Relaxed surfaces of AgPt3Sn4 (P-3m1)

Miller indices refer to the conventional cell with roughly a = 4.2 Å, c = 11.2 Å. A slab's termination, or an adsorbate's site, needn't be the most stable one. Unless it was free, the lattice is the bulk crystal's, which may come from another functional.

A (10-10) slab (3 Ag, 9 Pt and 12 Sn atoms), relaxed in r2SCAN:
24
Lattice="4.175 0 0 0 11.1155 0 0 0 24.0418" pbc="T T F"
Sn 0 9.405 7.227
Sn 0 4.263 7.374
Ag 2.088 0.019 8.384
Pt 2.088 2.844 8.512
Pt 2.088 5.607 8.508
Pt 2.088 8.331 8.479
Sn 0 1.519 9.525
Sn 0 6.947 9.64
Sn 2.088 4.214 10.832
Sn 2.088 9.547 10.835
Ag 0 0 12.021
Pt 0 2.79 11.974
Pt 0 5.558 12.021
Pt 0 8.325 12.068
Sn 2.088 1.569 13.207
Sn 2.088 6.902 13.21
Sn 0 4.169 14.402
Sn 0 9.597 14.517
Pt 2.088 5.509 15.534
Pt 2.088 8.271 15.53
Pt 2.088 2.784 15.563
Ag 2.088 11.096 15.658
Sn 0 6.852 16.667
Sn 0 1.71 16.815

A (10-11) slab (6 Ag, 18 Pt and 24 Sn atoms), relaxed in r2SCAN:
48
Lattice="8.3501 0 0 2.0875 11.6888 0 0 0 24.7151" pbc="T T F"
Sn 6.28 4.445 7.549
Sn 2.063 4.453 7.539
Ag 2.082 11.538 8.004
Pt 8.35 2.656 8.217
Pt 4.169 2.805 8.181
Sn 2.222 1.204 8.747
Sn 2.09 8.947 8.657
Sn 6.125 1.213 8.753
Sn 6.26 9.245 8.876
Pt 8.349 5.267 9.08
Pt 4.169 5.362 9.063
Pt 4.18 7.923 9.908
Pt 8.343 7.885 9.862
Ag 4.117 10.618 10.432
Ag 8.415 10.6 10.42
Sn 6.265 6.247 10.526
Sn 2.079 6.202 10.554
Sn 8.351 3.18 10.831
Sn 4.177 3.253 10.834
Pt 2.116 1.508 11.495
Pt 6.237 1.505 11.505
Sn 6.269 11.532 12.201
Sn 2.084 11.592 12.249
Pt 6.281 4.186 12.336
Pt 2.069 4.147 12.379
Sn 8.353 8.431 12.466
Sn 4.168 8.49 12.514
Pt 2.113 6.829 13.211
Pt 6.234 6.826 13.22
Sn 4.174 5.081 13.881
Sn 8.349 5.153 13.884
Sn 2.085 2.087 14.189
Sn 6.271 2.131 14.161
Ag 2.022 9.423 14.295
Ag 6.32 9.404 14.283
Pt 4.17 0.41 14.807
Pt 8.357 0.449 14.853
Pt 8.351 3.067 15.635
Pt 4.181 2.972 15.652
Sn 4.178 10.777 15.839
Sn 2.225 7.121 15.962
Sn 6.128 7.13 15.968
Sn 8.348 11.075 16.058
Pt 4.181 5.529 16.534
Pt 8.35 5.677 16.498
Ag 8.355 8.484 16.711
Sn 2.07 3.889 17.166
Sn 6.287 3.881 17.176

A (10-12) slab (4 Ag, 12 Pt and 16 Sn atoms), relaxed in r2SCAN:
32
Lattice="4.175 0 0 0 13.2607 0 0 0 26.9806" pbc="T T F"
Sn 0 1.873 7.52
Pt 2.088 0.106 7.718
Sn 0 11.672 7.707
Pt 2.088 2.583 9.093
Ag 0 9.168 9.064
Sn 0 6.523 9.755
Sn 2.088 0.174 10.36
Pt 2.088 4.966 10.437
Pt 0 11.66 10.527
Sn 0 3.212 10.73
Sn 2.088 9.957 10.78
Ag 2.088 7.335 11.869
Pt 0 0.747 12.036
Sn 2.088 4.78 13.139
Sn 0 11.495 13.252
Pt 0 3.081 13.496
Pt 2.088 9.639 13.485
Sn 2.088 1.224 13.728
Sn 0 7.94 13.842
Pt 2.088 11.973 14.945
Ag 0 5.385 15.111
Sn 0 2.762 16.201
Sn 2.088 9.507 16.251
Pt 2.088 1.059 16.453
Pt 0 7.754 16.544
Sn 0 12.546 16.62
Sn 2.088 6.197 17.225
Ag 2.088 3.551 17.917
Pt 0 10.136 17.888
Sn 2.088 1.047 19.274
Pt 0 12.613 19.263
Sn 2.088 10.846 19.461

A (10-13) slab (8 Ag, 24 Pt and 32 Sn atoms), relaxed in r2SCAN:
64
Lattice="8.3501 0 0 2.0875 15.531 0 0 0 24.7509" pbc="T T F"
Sn 6.257 12.838 7.704
Sn 2.092 12.861 7.71
Sn 8.347 0.628 7.76
Sn 4.178 0.793 8.036
Pt 8.321 14.547 7.97
Pt 4.205 14.559 7.975
Pt 8.35 3.005 8.738
Ag 2.08 10.197 8.729
Ag 6.27 10.207 8.684
Sn 2.036 7.499 8.8
Sn 6.309 7.508 8.786
Sn 2.28 4.152 8.995
Sn 6.072 4.157 8.995
Pt 8.347 5.782 9.204
Pt 4.174 5.923 9.176
Pt 2.123 1.417 9.672
Pt 6.229 1.419 9.669
Sn 4.182 10.818 10.485
Sn 8.343 10.796 10.499
Pt 2.082 12.482 10.475
Pt 6.268 12.491 10.489
Sn 4.2 14.331 10.598
Sn 8.326 14.335 10.596
Ag 8.337 7.946 11.002
Ag 4.193 8.022 10.981
Sn 4.178 1.501 11.496
Sn 8.35 1.598 11.508
Pt 2.133 3.384 11.708
Pt 6.22 3.4 11.704
Sn 8.356 5.097 11.751
Sn 4.168 5.186 11.771
Pt 2.087 14.488 12.32
Pt 6.263 14.428 12.431
Sn 2.095 8.199 12.98
Sn 6.257 8.288 13
Pt 4.129 10.001 13.043
Pt 8.393 9.985 13.047
Sn 6.263 11.787 13.243
Sn 2.084 11.884 13.255
Ag 6.275 5.439 13.749
Ag 2.069 5.364 13.77
Sn 4.15 14.586 14.153
Sn 8.374 14.581 14.155
Pt 4.18 0.903 14.276
Pt 8.344 0.894 14.262
Sn 2.081 2.568 14.266
Sn 6.27 2.59 14.252
Pt 4.14 11.969 15.079
Pt 8.384 11.966 15.081
Pt 6.265 7.603 15.547
Pt 2.088 7.462 15.575
Sn 3.983 9.234 15.756
Sn 8.541 9.228 15.755
Ag 4.183 3.189 16.022
Sn 4.226 5.886 15.951
Sn 8.304 5.877 15.965
Pt 6.263 10.381 16.013
Ag 8.342 3.178 16.066
Sn 2.085 12.593 16.715
Pt 4.145 14.357 16.776
Pt 8.379 14.37 16.781
Sn 4.17 0.524 17.041
Sn 8.356 0.548 17.047
Sn 6.265 12.757 16.991
